Relaxed point defects in Ga27As26N (P1)

Each is one defect in a periodic cell, named by the atoms that it adds and removes. Nearby atoms may have rearranged, and its site needn't be the most stable one. Unless it was free, the lattice is the bulk crystal's, which may come from another functional.

W in place of one Ga atom (As52Ga53N2W, charge +3), loosely relaxed in r2SCAN:
108
Lattice="-13.7637 0.0011 0.0001 -5.7343 13.1321 0.0014 -1.1463 -5.314 -13.2642" pbc="T T T"
As -13.781 5.415 -12.869
As -6.886 5.411 -12.876
Ga -18.335 4.673 -12.769
Ga -11.473 4.676 -12.786
As -11.459 2.265 -12.383
As -4.59 2.26 -12.393
Ga -16.046 1.423 -12.259
Ga -9.2 1.381 -12.303
Ga -13.746 -1.764 -11.752
Ga -6.834 -1.772 -11.755
As -16.056 -0.953 -11.77
As -9.159 -0.977 -11.784
As -13.776 -4.183 -11.423
As -6.894 -4.187 -11.43
Ga -17.201 8.209 -11.317
Ga -10.311 8.23 -11.315
As -17.189 5.783 -10.92
As -10.32 5.784 -10.933
Ga -14.932 4.906 -10.768
Ga -8.044 4.987 -10.773
Ga -12.665 1.672 -10.363
Ga -5.682 1.687 -10.299
As -14.949 2.474 -10.345
As -8.101 2.467 -10.279
As -5.73 -0.686 -9.853
As -12.657 -0.677 -9.831
Ga -10.256 -1.34 -9.584
Ga -3.3 -1.312 -9.521
As -16.047 9.323 -9.436
As -9.158 9.339 -9.448
Ga -13.773 8.443 -9.337
Ga -6.897 8.45 -9.328
As -13.764 6.013 -8.951
As -6.84 6.01 -8.943
Ga -18.289 5.21 -8.834
Ga -11.439 5.299 -8.844
As -4.532 2.774 -8.461
As -11.328 2.751 -8.448
Ga -16.067 1.641 -8.28
W -9.195 1.649 -8.28
N -2.325 -0.381 -7.983
N -9.226 -0.275 -7.995
Ga -14.155 -1.06 -7.877
Ga -7.158 -1.062 -7.879
As -19.575 9.627 -7.508
As -12.702 9.624 -7.509
Ga -17.258 8.805 -7.393
Ga -10.359 8.834 -7.406
As -17.229 6.381 -6.996
As -10.358 6.393 -6.98
Ga -14.951 5.51 -6.89
Ga -8.069 5.583 -6.9
As -8.117 3.037 -6.6
As -14.963 3.063 -6.558
Ga -5.699 2.303 -6.386
Ga -12.673 2.297 -6.302
Ga -10.268 -0.8 -6.181
Ga -3.313 -0.809 -6.242
As -12.668 -0.108 -6.126
As -5.737 -0.095 -6.117
As -16.057 9.931 -5.609
As -9.176 9.93 -5.597
Ga -13.802 9.035 -5.422
Ga -6.925 9.031 -5.434
As -13.802 6.62 -5.044
As -6.91 6.611 -5.025
Ga -11.498 5.871 -4.891
Ga -4.599 5.851 -4.91
As -4.597 3.443 -4.541
As -11.476 3.457 -4.536
Ga -16.043 2.624 -4.4
Ga -9.203 2.609 -4.338
As -9.177 0.198 -4.188
As -2.302 0.205 -4.201
Ga -13.76 -0.584 -3.972
Ga -6.852 -0.585 -3.986
As -12.641 10.147 -3.586
As -5.76 10.139 -3.589
Ga -17.21 9.412 -3.482
Ga -10.328 9.416 -3.483
As -17.208 6.988 -3.095
As -10.324 6.996 -3.083
Ga -14.929 6.148 -2.936
Ga -8.055 6.148 -2.924
As -14.927 3.749 -2.529
As -8.019 3.746 -2.532
Ga -12.632 2.932 -2.428
Ga -5.719 2.932 -2.437
Ga -3.439 -0.276 -2.057
As -12.625 0.514 -2.114
As -5.742 0.516 -2.118
Ga -10.324 -0.278 -2.038
As -16.053 10.46 -1.614
As -9.174 10.464 -1.614
Ga -13.76 9.656 -1.478
Ga -6.885 9.66 -1.48
As -13.775 7.251 -1.092
As -6.877 7.253 -1.083
Ga -11.474 6.468 -0.988
Ga -4.573 6.467 -0.989
As -11.468 4.06 -0.589
As -4.577 4.059 -0.595
Ga -9.179 3.237 -0.422
Ga -2.284 3.244 -0.401
As -9.17 0.82 -0.166
As -2.292 0.82 -0.174
Ga -13.767 0.019 -0.005
Ga -6.879 0.008 -0.012

W in place of one Ga atom (As52Ga53N2W, charge +1, atomic moments summing to 1.7 μB), loosely relaxed in r2SCAN:
108
Lattice="-13.7637 0.0011 0.0001 -5.7343 13.1321 0.0014 -1.1463 -5.314 -13.2642" pbc="T T T"
As -13.78 5.417 -12.868
As -6.893 5.412 -12.868
Ga -18.342 4.662 -12.769
Ga -11.47 4.664 -12.779
As -11.473 2.252 -12.401
As -4.586 2.25 -12.392
Ga -16.047 1.433 -12.257
Ga -9.188 1.429 -12.275
As -9.174 -0.954 -11.783
As -16.055 -0.949 -11.767
Ga -13.737 -1.751 -11.741
Ga -6.849 -1.753 -11.737
As -13.775 -4.176 -11.423
As -6.895 -4.176 -11.426
Ga -17.201 8.201 -11.318
Ga -10.315 8.22 -11.311
As -17.195 5.777 -10.919
As -10.321 5.783 -10.929
Ga -14.934 4.9 -10.763
Ga -8.054 4.938 -10.764
As -14.945 2.47 -10.35
Ga -12.633 1.724 -10.328
Ga -5.725 1.728 -10.296
As -8.076 2.467 -10.333
As -12.65 -0.656 -9.838
As -5.732 -0.661 -9.846
Ga -10.251 -1.345 -9.572
Ga -3.309 -1.301 -9.518
As -16.048 9.316 -9.441
As -9.159 9.342 -9.445
Ga -13.773 8.433 -9.332
Ga -6.895 8.443 -9.327
As -13.755 6.008 -8.952
As -6.854 6.012 -8.95
Ga -18.307 5.197 -8.833
Ga -11.436 5.239 -8.84
As -11.394 2.757 -8.452
As -4.522 2.761 -8.454
W -9.188 1.59 -8.265
Ga -16.066 1.664 -8.278
N -9.217 -0.362 -7.988
N -2.32 -0.371 -7.982
Ga -7.171 -1.07 -7.877
Ga -14.139 -1.038 -7.88
As -19.575 9.638 -7.512
As -12.69 9.619 -7.51
Ga -17.26 8.801 -7.396
Ga -10.357 8.811 -7.401
As -17.23 6.375 -7.002
As -10.354 6.382 -6.994
Ga -14.951 5.501 -6.894
Ga -8.072 5.537 -6.902
As -14.95 3.058 -6.54
As -8.083 3.052 -6.549
Ga -12.635 2.336 -6.355
Ga -5.733 2.331 -6.387
Ga -10.26 -0.818 -6.189
Ga -3.319 -0.796 -6.244
As -12.656 -0.084 -6.126
As -5.739 -0.083 -6.121
As -16.058 9.916 -5.603
As -9.173 9.936 -5.606
Ga -13.797 9.029 -5.425
Ga -6.922 9.03 -5.438
As -13.796 6.613 -5.046
As -6.91 6.612 -5.041
Ga -4.602 5.846 -4.913
Ga -11.489 5.85 -4.904
As -11.48 3.443 -4.519
As -4.59 3.438 -4.536
Ga -16.044 2.633 -4.397
Ga -9.186 2.637 -4.377
As -9.181 0.21 -4.192
As -2.297 0.21 -4.2
Ga -13.747 -0.576 -3.985
Ga -6.857 -0.575 -3.992
As -5.76 10.144 -3.592
As -12.638 10.152 -3.588
Ga -17.211 9.403 -3.482
Ga -10.324 9.411 -3.49
As -17.208 6.98 -3.095
As -10.327 6.989 -3.094
Ga -14.926 6.146 -2.937
Ga -8.049 6.148 -2.935
As -14.926 3.745 -2.52
As -8.026 3.745 -2.527
Ga -12.628 2.939 -2.426
Ga -5.726 2.94 -2.436
Ga -3.437 -0.275 -2.057
As -12.626 0.516 -2.112
As -5.742 0.518 -2.115
Ga -10.322 -0.277 -2.047
As -16.057 10.46 -1.613
As -9.176 10.464 -1.616
Ga -13.761 9.656 -1.478
Ga -6.882 9.658 -1.48
As -13.774 7.249 -1.095
As -6.884 7.25 -1.093
Ga -11.471 6.471 -0.993
Ga -4.579 6.471 -0.987
As -11.471 4.06 -0.586
As -4.586 4.059 -0.585
Ga -9.176 3.249 -0.414
Ga -2.289 3.253 -0.395
As -9.175 0.827 -0.169
As -2.294 0.826 -0.171
Ga -13.766 0.016 -0.002
Ga -6.883 0.012 -0.006

W in place of one Ga atom (As52Ga53N2W, charge -1, atomic moments summing to 1.6 μB), loosely relaxed in r2SCAN:
108
Lattice="-13.7637 0.0011 0.0001 -5.7343 13.1321 0.0014 -1.1463 -5.314 -13.2642" pbc="T T T"
Ga -8.046 -5.294 -13.261
Ga -1.154 -5.289 -13.245
As -13.784 5.419 -12.858
As -6.9 5.426 -12.858
Ga -18.358 4.643 -12.766
Ga -11.468 4.66 -12.747
As -11.464 2.246 -12.371
As -4.597 2.237 -12.369
Ga -16.05 1.429 -12.253
Ga -9.152 1.471 -12.215
As -9.144 -0.952 -11.911
Ga -6.825 -1.751 -11.779
As -16.009 -0.962 -11.789
Ga -13.693 -1.754 -11.727
As -13.769 -4.182 -11.397
As -6.883 -4.173 -11.426
Ga -17.203 8.164 -11.269
Ga -10.31 8.196 -11.289
As -17.204 5.739 -10.909
As -10.319 5.767 -10.891
Ga -8.05 4.883 -10.755
Ga -14.933 4.874 -10.748
Ga -12.586 1.725 -10.255
Ga -5.807 1.759 -10.286
As -14.923 2.436 -10.348
As -8.146 2.485 -10.232
As -5.613 -0.652 -9.941
Ga -10.176 -1.455 -9.76
As -12.595 -0.675 -9.821
Ga -3.253 -1.309 -9.544
As -16.042 9.262 -9.421
As -9.144 9.33 -9.428
Ga -13.759 8.399 -9.332
Ga -6.885 8.419 -9.297
As -13.745 5.981 -8.945
As -6.879 5.994 -8.931
Ga -11.441 5.123 -8.808
Ga -18.328 5.206 -8.809
N -8.803 -0.61 -8.553
As -11.33 2.698 -8.401
As -4.558 2.759 -8.444
Ga -16.09 1.678 -8.277
W -9.198 1.156 -8.194
Ga -6.974 -1.187 -8.014
N -2.322 -0.362 -7.982
Ga -14.133 -1.024 -7.855
As -12.644 9.552 -7.508
As -19.575 9.653 -7.502
Ga -10.334 8.748 -7.381
Ga -17.229 8.891 -7.322
As -10.34 6.334 -6.999
As -17.244 6.434 -7
Ga -8.078 5.428 -6.875
Ga -14.984 5.526 -6.893
As -8.159 2.975 -6.602
As -14.999 3.088 -6.526
Ga -5.817 2.334 -6.394
Ga -12.687 2.373 -6.39
Ga -3.339 -0.795 -6.242
Ga -10.337 -0.302 -6.189
As -5.756 -0.095 -6.146
As -12.804 -0.028 -6.036
As -9.169 9.93 -5.6
As -16.054 10.174 -5.628
Ga -6.915 9.029 -5.423
Ga -13.869 9.096 -5.443
As -13.81 6.658 -5.06
As -6.92 6.608 -5.049
Ga -11.5 5.857 -4.909
Ga -4.606 5.861 -4.912
As -4.62 3.442 -4.557
As -11.483 3.446 -4.537
Ga -2.319 2.643 -4.392
Ga -9.159 2.66 -4.397
As -2.369 0.219 -4.165
Ga -6.904 -0.564 -3.999
As -9.213 0.259 -4.048
Ga -13.833 -0.556 -3.923
As -12.651 10.16 -3.593
As -5.757 10.156 -3.58
Ga -10.334 9.419 -3.483
Ga -17.174 9.466 -3.546
As -17.211 7.025 -3.106
As -10.337 6.995 -3.084
Ga -14.938 6.162 -2.955
Ga -8.044 6.176 -2.926
As -8.03 3.773 -2.554
Ga -5.736 2.955 -2.451
As -14.924 3.755 -2.533
Ga -12.62 2.952 -2.443
As -12.643 0.533 -2.081
As -5.781 0.532 -2.114
Ga -10.333 -0.263 -1.963
Ga -3.488 -0.269 -2.028
As -16.071 10.463 -1.6
As -9.186 10.465 -1.597
Ga -13.769 9.667 -1.476
Ga -6.878 9.667 -1.473
As -13.78 7.254 -1.099
As -6.892 7.267 -1.073
Ga -11.468 6.484 -0.97
Ga -4.577 6.502 -0.994
As -11.461 4.061 -0.592
As -4.566 4.074 -0.619
Ga -9.167 3.248 -0.473
Ga -2.278 3.254 -0.408
As -2.308 0.828 -0.155
As -9.192 0.838 -0.107

W in place of one Ga atom (As52Ga53N2W, charge -3), loosely relaxed in r2SCAN:
108
Lattice="-13.7637 0.0011 0.0001 -5.7343 13.1321 0.0014 -1.1463 -5.314 -13.2642" pbc="T T T"
Ga -8.045 -5.287 -13.225
Ga -6.882 7.823 -13.232
As -13.791 5.418 -12.846
As -6.929 5.406 -12.847
Ga -11.479 4.626 -12.74
Ga -18.372 4.665 -12.75
As -11.488 2.214 -12.366
As -4.65 2.247 -12.365
Ga -16.11 1.439 -12.276
Ga -9.154 1.418 -12.256
Ga -13.773 -1.758 -11.811
As -16.055 -0.962 -11.847
As -9.212 -0.977 -11.833
Ga -6.887 -1.748 -11.744
As -13.769 -4.176 -11.402
As -6.881 -4.175 -11.39
Ga -10.309 8.17 -11.263
Ga -17.163 8.281 -11.194
As -10.325 5.732 -10.884
As -17.231 5.817 -10.903
Ga -8.066 4.771 -10.736
Ga -14.983 4.913 -10.742
As -15.023 2.48 -10.374
Ga -12.713 1.744 -10.275
Ga -5.862 1.722 -10.272
As -8.211 2.367 -10.238
As -5.53 -0.689 -9.959
As -12.814 -0.655 -9.909
Ga -3.206 -1.319 -9.568
Ga -10.347 -0.849 -9.546
As -10.32 -3.559 -9.424
As -9.123 9.311 -9.415
Ga -6.866 8.4 -9.295
Ga -13.855 8.497 -9.32
As -13.785 6.05 -8.956
As -6.898 5.966 -8.947
Ga -11.505 5.107 -8.821
Ga -4.581 5.198 -8.817
As -11.441 2.698 -8.447
As -4.604 2.747 -8.444
Ga -16.132 1.684 -8.283
W -9.212 1.009 -8.186
N -2.331 -0.36 -7.976
N -8.026 -0.236 -8.033
Ga -14.155 -1.012 -7.877
Ga -6.505 -1.302 -7.842
As -12.586 9.479 -7.476
As -19.565 9.653 -7.504
Ga -10.291 8.666 -7.366
Ga -17.2 8.909 -7.383
As -10.324 6.261 -7.008
As -17.262 6.445 -7.014
Ga -8.056 5.329 -6.881
Ga -15.007 5.529 -6.909
As -8.209 2.897 -6.626
As -15.036 3.089 -6.529
Ga -5.86 2.304 -6.394
Ga -12.724 2.354 -6.419
Ga -10.35 -0.353 -6.321
Ga -3.22 -0.795 -6.177
As -5.549 -0.09 -5.987
As -12.818 -0.048 -6.05
As -9.142 9.908 -5.598
As -16.063 10.153 -5.627
Ga -6.889 9.009 -5.43
Ga -13.867 9.1 -5.424
As -13.822 6.649 -5.065
As -6.929 6.587 -5.071
Ga -11.516 5.826 -4.921
Ga -4.612 5.855 -4.918
As -11.511 3.411 -4.555
As -4.648 3.433 -4.557
Ga -9.173 2.62 -4.422
Ga -2.344 2.642 -4.394
As -9.228 0.21 -4.089
As -2.297 0.221 -4.105
Ga -6.905 -0.56 -3.961
Ga -13.779 -0.554 -3.91
As -12.644 10.156 -3.576
As -5.745 10.153 -3.581
Ga -10.327 9.407 -3.489
Ga -17.164 9.456 -3.539
As -17.224 7.015 -3.1
As -10.355 6.981 -3.1
Ga -14.949 6.155 -2.958
Ga -8.061 6.154 -2.961
As -8.071 3.755 -2.574
Ga -12.634 2.936 -2.451
Ga -5.777 2.965 -2.451
As -14.945 3.746 -2.532
As -12.606 0.518 -2.061
As -5.782 0.539 -2.081
Ga -10.277 -0.251 -1.959
Ga -3.489 -0.271 -2.011
As -16.075 10.468 -1.587
As -9.196 10.458 -1.594
Ga -13.777 9.665 -1.464
Ga -6.881 9.662 -1.484
As -13.792 7.249 -1.103
As -6.929 7.261 -1.118
Ga -11.478 6.472 -0.973
Ga -4.618 6.504 -0.996
As -11.45 4.046 -0.619
As -4.623 4.076 -0.604
Ga -2.343 3.249 -0.424
Ga -9.13 3.265 -0.447
As -2.311 0.821 -0.136
As -9.186 0.851 -0.08

W in place of one Ga atom (As52Ga53N2W, charge -2, atomic moments summing to 0.8 μB), loosely relaxed in r2SCAN:
108
Lattice="-13.7637 0.0011 0.0001 -5.7343 13.1321 0.0014 -1.1463 -5.314 -13.2642" pbc="T T T"
Ga -8.045 -5.289 -13.235
Ga -6.89 7.826 -13.233
As -13.795 5.42 -12.848
As -6.929 5.408 -12.846
Ga -11.484 4.635 -12.749
Ga -18.371 4.668 -12.749
As -11.491 2.225 -12.364
As -4.638 2.25 -12.366
Ga -16.099 1.44 -12.276
Ga -9.171 1.421 -12.261
Ga -13.776 -1.764 -11.807
As -16.054 -0.959 -11.839
As -9.211 -0.965 -11.813
Ga -6.88 -1.748 -11.738
As -13.776 -4.179 -11.4
As -6.887 -4.172 -11.399
Ga -10.313 8.18 -11.27
Ga -17.174 8.274 -11.216
As -10.34 5.744 -10.889
As -17.229 5.817 -10.905
Ga -8.082 4.813 -10.743
Ga -14.981 4.913 -10.744
As -15.013 2.48 -10.372
Ga -12.705 1.749 -10.269
Ga -5.837 1.72 -10.276
As -8.183 2.4 -10.267
As -5.533 -0.689 -9.951
As -12.813 -0.652 -9.906
Ga -3.204 -1.319 -9.564
Ga -10.37 -0.944 -9.545
As -10.323 -3.59 -9.425
As -9.13 9.313 -9.419
Ga -6.878 8.399 -9.297
Ga -13.844 8.49 -9.325
As -13.785 6.046 -8.956
As -6.895 5.964 -8.945
Ga -11.504 5.111 -8.823
Ga -4.575 5.196 -8.819
As -11.421 2.699 -8.447
As -4.592 2.748 -8.445
Ga -16.12 1.68 -8.282
W -9.189 1.018 -8.195
N -2.326 -0.362 -7.976
N -8.025 -0.236 -8.018
Ga -14.155 -1.02 -7.877
Ga -6.497 -1.313 -7.833
As -12.589 9.474 -7.477
As -19.571 9.648 -7.505
Ga -10.29 8.675 -7.368
Ga -17.216 8.895 -7.384
As -10.336 6.27 -7.007
As -17.262 6.438 -7.013
Ga -8.072 5.369 -6.883
Ga -15.004 5.527 -6.909
As -8.188 2.934 -6.607
As -15.027 3.087 -6.527
Ga -5.84 2.308 -6.391
Ga -12.717 2.357 -6.426
Ga -10.372 -0.422 -6.295
Ga -3.214 -0.796 -6.179
As -12.82 -0.047 -6.053
As -5.547 -0.086 -5.991
As -9.145 9.911 -5.598
As -16.063 10.132 -5.631
Ga -6.897 9.007 -5.428
Ga -13.859 9.094 -5.423
As -13.826 6.647 -5.063
As -6.927 6.585 -5.065
Ga -11.52 5.834 -4.915
Ga -4.61 5.853 -4.916
As -11.514 3.418 -4.558
As -4.64 3.434 -4.553
Ga -9.186 2.629 -4.407
Ga -2.335 2.644 -4.39
As -9.229 0.219 -4.109
As -2.295 0.223 -4.112
Ga -6.902 -0.564 -3.97
Ga -13.78 -0.56 -3.91
As -5.749 10.149 -3.581
As -12.646 10.156 -3.577
Ga -10.328 9.409 -3.488
Ga -17.171 9.454 -3.533
As -17.224 7.014 -3.1
As -10.354 6.984 -3.097
Ga -14.948 6.156 -2.955
Ga -8.062 6.155 -2.955
As -8.069 3.756 -2.56
As -14.943 3.748 -2.528
Ga -12.634 2.939 -2.45
Ga -5.772 2.964 -2.448
As -12.615 0.52 -2.063
As -5.784 0.539 -2.089
Ga -10.297 -0.258 -1.975
Ga -3.489 -0.271 -2.018
As -16.075 10.468 -1.589
As -9.196 10.46 -1.596
Ga -13.777 9.665 -1.465
Ga -6.884 9.664 -1.481
As -13.788 7.251 -1.104
As -6.926 7.264 -1.109
Ga -11.476 6.475 -0.973
Ga -4.614 6.505 -0.993
As -11.457 4.049 -0.614
As -4.624 4.079 -0.599
Ga -9.146 3.261 -0.432
Ga -2.341 3.251 -0.419
As -9.187 0.846 -0.098
As -2.315 0.823 -0.141

W in place of one Ga atom (As52Ga53N2W, atomic moments summing to 2.4 μB), loosely relaxed in r2SCAN:
108
Lattice="-13.7637 0.0011 0.0001 -5.7343 13.1321 0.0014 -1.1463 -5.314 -13.2642" pbc="T T T"
As -13.778 5.421 -12.867
As -6.897 5.428 -12.871
Ga -18.353 4.66 -12.772
Ga -11.463 4.67 -12.769
As -11.47 2.257 -12.39
As -4.595 2.251 -12.372
Ga -16.05 1.44 -12.252
Ga -9.171 1.452 -12.236
As -16.055 -0.946 -11.772
As -9.174 -0.949 -11.787
Ga -13.734 -1.744 -11.741
Ga -6.85 -1.75 -11.736
As -13.77 -4.171 -11.427
As -6.894 -4.172 -11.423
Ga -17.201 8.19 -11.316
Ga -10.314 8.221 -11.311
As -17.201 5.767 -10.924
As -10.318 5.797 -10.924
Ga -14.935 4.903 -10.76
Ga -8.053 4.924 -10.764
Ga -12.61 1.746 -10.29
Ga -5.777 1.745 -10.284
As -14.936 2.472 -10.35
As -8.113 2.5 -10.288
As -12.643 -0.651 -9.839
As -5.732 -0.655 -9.846
Ga -10.251 -1.376 -9.578
Ga -3.311 -1.296 -9.52
As -3.422 -3.785 -9.445
As -16.054 9.297 -9.443
Ga -13.776 8.433 -9.33
Ga -6.89 8.448 -9.328
As -13.754 6.016 -8.955
As -6.863 6.028 -8.954
Ga -18.324 5.198 -8.835
Ga -11.443 5.217 -8.839
As -11.341 2.781 -8.455
As -4.534 2.763 -8.452
Ga -16.074 1.677 -8.282
W -9.193 1.406 -8.241
N -9.207 -0.551 -7.962
N -2.32 -0.362 -7.985
Ga -7.161 -1.1 -7.875
Ga -14.136 -1.03 -7.882
As -19.576 9.647 -7.511
As -12.675 9.599 -7.506
Ga -17.263 8.796 -7.393
Ga -10.349 8.799 -7.395
As -17.238 6.371 -7.003
As -10.345 6.383 -7.003
Ga -14.955 5.504 -6.902
Ga -8.064 5.519 -6.894
As -8.114 3.066 -6.611
As -14.945 3.062 -6.545
Ga -12.616 2.347 -6.395
Ga -5.779 2.342 -6.396
Ga -10.258 -0.845 -6.173
Ga -3.321 -0.786 -6.246
As -12.649 -0.078 -6.129
As -5.74 -0.081 -6.125
As -16.062 9.894 -5.589
As -9.169 9.946 -5.607
Ga -13.795 9.021 -5.426
Ga -6.917 9.039 -5.431
As -13.794 6.606 -5.047
As -6.912 6.626 -5.038
Ga -11.482 5.847 -4.914
Ga -4.609 5.849 -4.91
As -11.475 3.438 -4.532
As -4.601 3.437 -4.546
Ga -16.05 2.643 -4.407
Ga -9.167 2.647 -4.428
As -9.179 0.215 -4.193
As -2.297 0.219 -4.202
Ga -13.743 -0.56 -3.99
Ga -6.858 -0.575 -3.996
As -12.637 10.151 -3.589
As -5.755 10.16 -3.587
Ga -17.213 9.4 -3.474
Ga -10.32 9.414 -3.491
As -17.213 6.979 -3.088
As -10.325 6.991 -3.097
Ga -14.928 6.15 -2.938
Ga -8.042 6.156 -2.927
As -14.923 3.749 -2.528
As -8.031 3.747 -2.543
Ga -12.618 2.95 -2.438
Ga -5.729 2.946 -2.441
Ga -10.318 -0.269 -2.051
Ga -3.437 -0.268 -2.058
As -12.622 0.529 -2.115
As -5.744 0.521 -2.116
As -16.057 10.466 -1.611
As -9.176 10.471 -1.614
Ga -13.761 9.659 -1.477
Ga -6.879 9.663 -1.478
As -13.774 7.252 -1.094
As -6.883 7.256 -1.078
Ga -11.464 6.485 -0.987
Ga -4.578 6.478 -0.976
As -11.471 4.07 -0.588
As -4.589 4.063 -0.587
Ga -9.173 3.26 -0.421
Ga -2.29 3.262 -0.403
As -9.178 0.834 -0.168
As -2.296 0.838 -0.173
Ga -13.765 0.026 -0.007
Ga -6.885 0.018 -0.004

W in place of one Ga atom (As52Ga53N2W, charge +2, atomic moments summing to 0.9 μB), loosely relaxed in r2SCAN:
108
Lattice="-13.7637 0.0011 0.0001 -5.7343 13.1321 0.0014 -1.1463 -5.314 -13.2642" pbc="T T T"
As -13.783 5.416 -12.869
As -6.889 5.411 -12.871
Ga -18.338 4.664 -12.77
Ga -11.473 4.67 -12.785
As -11.468 2.26 -12.396
As -4.585 2.252 -12.392
Ga -16.043 1.428 -12.256
Ga -9.196 1.405 -12.288
As -16.056 -0.952 -11.768
As -9.169 -0.964 -11.785
Ga -13.741 -1.757 -11.748
Ga -6.844 -1.761 -11.743
As -13.775 -4.179 -11.423
As -6.896 -4.18 -11.428
Ga -17.202 8.205 -11.316
Ga -10.315 8.225 -11.316
As -17.192 5.779 -10.922
As -10.326 5.786 -10.935
Ga -14.933 4.9 -10.764
Ga -8.058 4.959 -10.773
Ga -12.631 1.713 -10.333
Ga -5.704 1.713 -10.296
As -14.94 2.469 -10.347
As -8.076 2.468 -10.299
As -5.73 -0.67 -9.85
As -12.659 -0.659 -9.84
Ga -10.265 -1.342 -9.587
Ga -3.306 -1.307 -9.52
As -16.047 9.318 -9.44
As -9.162 9.34 -9.449
Ga -13.773 8.43 -9.336
Ga -6.899 8.445 -9.329
As -13.753 5.998 -8.949
As -6.852 6.009 -8.95
Ga -18.3 5.207 -8.834
Ga -11.429 5.251 -8.845
As -4.522 2.771 -8.458
As -11.359 2.728 -8.434
W -9.149 1.617 -8.251
Ga -16.061 1.651 -8.276
N -2.323 -0.377 -7.982
N -9.241 -0.317 -7.999
Ga -7.166 -1.065 -7.883
Ga -14.145 -1.048 -7.881
As -19.576 9.633 -7.512
As -12.704 9.622 -7.512
Ga -17.261 8.802 -7.397
Ga -10.363 8.824 -7.407
As -17.229 6.378 -6.999
As -10.365 6.389 -6.991
Ga -14.952 5.5 -6.892
Ga -8.077 5.576 -6.9
As -8.095 3.072 -6.578
As -14.953 3.058 -6.544
Ga -5.705 2.316 -6.387
Ga -12.641 2.325 -6.342
Ga -10.277 -0.809 -6.183
Ga -3.318 -0.805 -6.242
As -12.668 -0.091 -6.125
As -5.741 -0.09 -6.118
As -16.06 9.922 -5.608
As -9.177 9.931 -5.604
Ga -13.803 9.029 -5.424
Ga -6.922 9.035 -5.436
As -13.8 6.613 -5.046
As -6.91 6.619 -5.032
Ga -11.494 5.857 -4.897
Ga -4.603 5.85 -4.912
As -11.478 3.449 -4.525
As -4.593 3.441 -4.536
Ga -16.041 2.627 -4.399
Ga -9.199 2.615 -4.345
As -9.179 0.198 -4.189
As -2.302 0.206 -4.201
Ga -13.753 -0.578 -3.979
Ga -6.854 -0.583 -3.987
As -12.64 10.147 -3.589
As -5.761 10.145 -3.59
Ga -17.212 9.408 -3.483
Ga -10.326 9.411 -3.489
As -17.206 6.984 -3.096
As -10.327 6.99 -3.092
Ga -14.927 6.148 -2.936
Ga -8.052 6.152 -2.929
As -14.925 3.747 -2.525
As -8.021 3.748 -2.53
Ga -12.625 2.938 -2.424
Ga -5.722 2.938 -2.434
Ga -3.438 -0.278 -2.057
As -12.627 0.517 -2.112
As -5.742 0.519 -2.116
Ga -10.325 -0.277 -2.041
As -16.056 10.46 -1.614
As -9.176 10.462 -1.617
Ga -13.762 9.655 -1.479
Ga -6.883 9.659 -1.479
As -13.774 7.249 -1.093
As -6.878 7.251 -1.084
Ga -11.47 6.473 -0.991
Ga -4.573 6.468 -0.989
As -11.47 4.063 -0.587
As -4.581 4.058 -0.586
Ga -9.18 3.244 -0.419
Ga -2.285 3.248 -0.399
As -9.172 0.823 -0.167
As -2.294 0.822 -0.175
Ga -13.767 0.017 -0.002
Ga -6.881 0.01 -0.009
